Relaxed crystal structures

HfGa (Cmcm), relaxed in r2SCAN:
{"group": "Cmcm", "cell": {"a": 3.887, "b": 10.046, "c": 3.77}, "sites": [["Hf", "4c", 0, 0.1432, 0.25], ["Ga", "4c", 0, 0.4182, 0.25]]}

HfSb (Cmcm), relaxed in r2SCAN:
{"group": "Cmcm", "cell": {"a": 3.755, "b": 10.715, "c": 4.714}, "sites": [["Hf", "4c", 0, 0.0943, 0.25], ["Sb", "4c", 0, 0.3744, 0.25]]}

HfSn (Cmcm), relaxed in r2SCAN:
{"group": "Cmcm", "cell": {"a": 4.096, "b": 10.53, "c": 4.186}, "sites": [["Hf", "4c", 0, 0.1225, 0.25], ["Sn", "4c", 0, 0.3945, 0.25]]}

HfAu (Cmcm), relaxed in r2SCAN:
{"group": "Cmcm", "cell": {"a": 3.53, "b": 10.399, "c": 4.317}, "sites": [["Hf", "4c", 0, 0.1442, 0.25], ["Au", "4c", 0, 0.4101, 0.25]]}

HfGa (Cmcm), relaxed in PBEsol:
{"group": "Cmcm", "cell": {"a": 3.859, "b": 10.008, "c": 3.755}, "sites": [["Hf", "4c", 0, 0.1437, 0.25], ["Ga", "4c", 0, 0.4182, 0.25]]}

HfIn (Cmcm), relaxed in PBEsol:
{"group": "Cmcm", "cell": {"a": 3.261, "b": 11.822, "c": 4.445}, "sites": [["Hf", "4c", 0, 0.1776, 0.25], ["In", "4c", 0, 0.4268, 0.25]]}

HfIn (Cmcm), relaxed in r2SCAN:
{"group": "Cmcm", "cell": {"a": 3.295, "b": 11.875, "c": 4.467}, "sites": [["Hf", "4c", 0, 0.177, 0.25], ["In", "4c", 0, 0.4263, 0.25]]}

HfTl (Cmcm), relaxed in PBEsol:
{"group": "Cmcm", "cell": {"a": 3.279, "b": 12.381, "c": 4.412}, "sites": [["Hf", "4c", 0, 0.1825, 0.25], ["Tl", "4c", 0, 0.4237, 0.25]]}

HfZn (Cmcm), relaxed in PBEsol:
{"group": "Cmcm", "cell": {"a": 3.248, "b": 10.657, "c": 4.096}, "sites": [["Hf", "4c", 0, 0.1658, 0.25], ["Zn", "4c", 0, 0.4319, 0.25]]}

HfCd (Cmcm), relaxed in PBEsol:
{"group": "Cmcm", "cell": {"a": 3.157, "b": 11.931, "c": 4.429}, "sites": [["Hf", "4c", 0, 0.1832, 0.25], ["Cd", "4c", 0, 0.4322, 0.25]]}

HfCu (Cmcm), relaxed in r2SCAN:
{"group": "Cmcm", "cell": {"a": 3.222, "b": 10.144, "c": 4.102}, "sites": [["Hf", "4c", 0, 0.1517, 0.25], ["Cu", "4c", 0, 0.4269, 0.25]]}

HfAg (Cmcm), relaxed in r2SCAN:
{"group": "Cmcm", "cell": {"a": 3.163, "b": 11.27, "c": 4.4}, "sites": [["Hf", "4c", 0, 0.1678, 0.25], ["Ag", "4c", 0, 0.4285, 0.25]]}
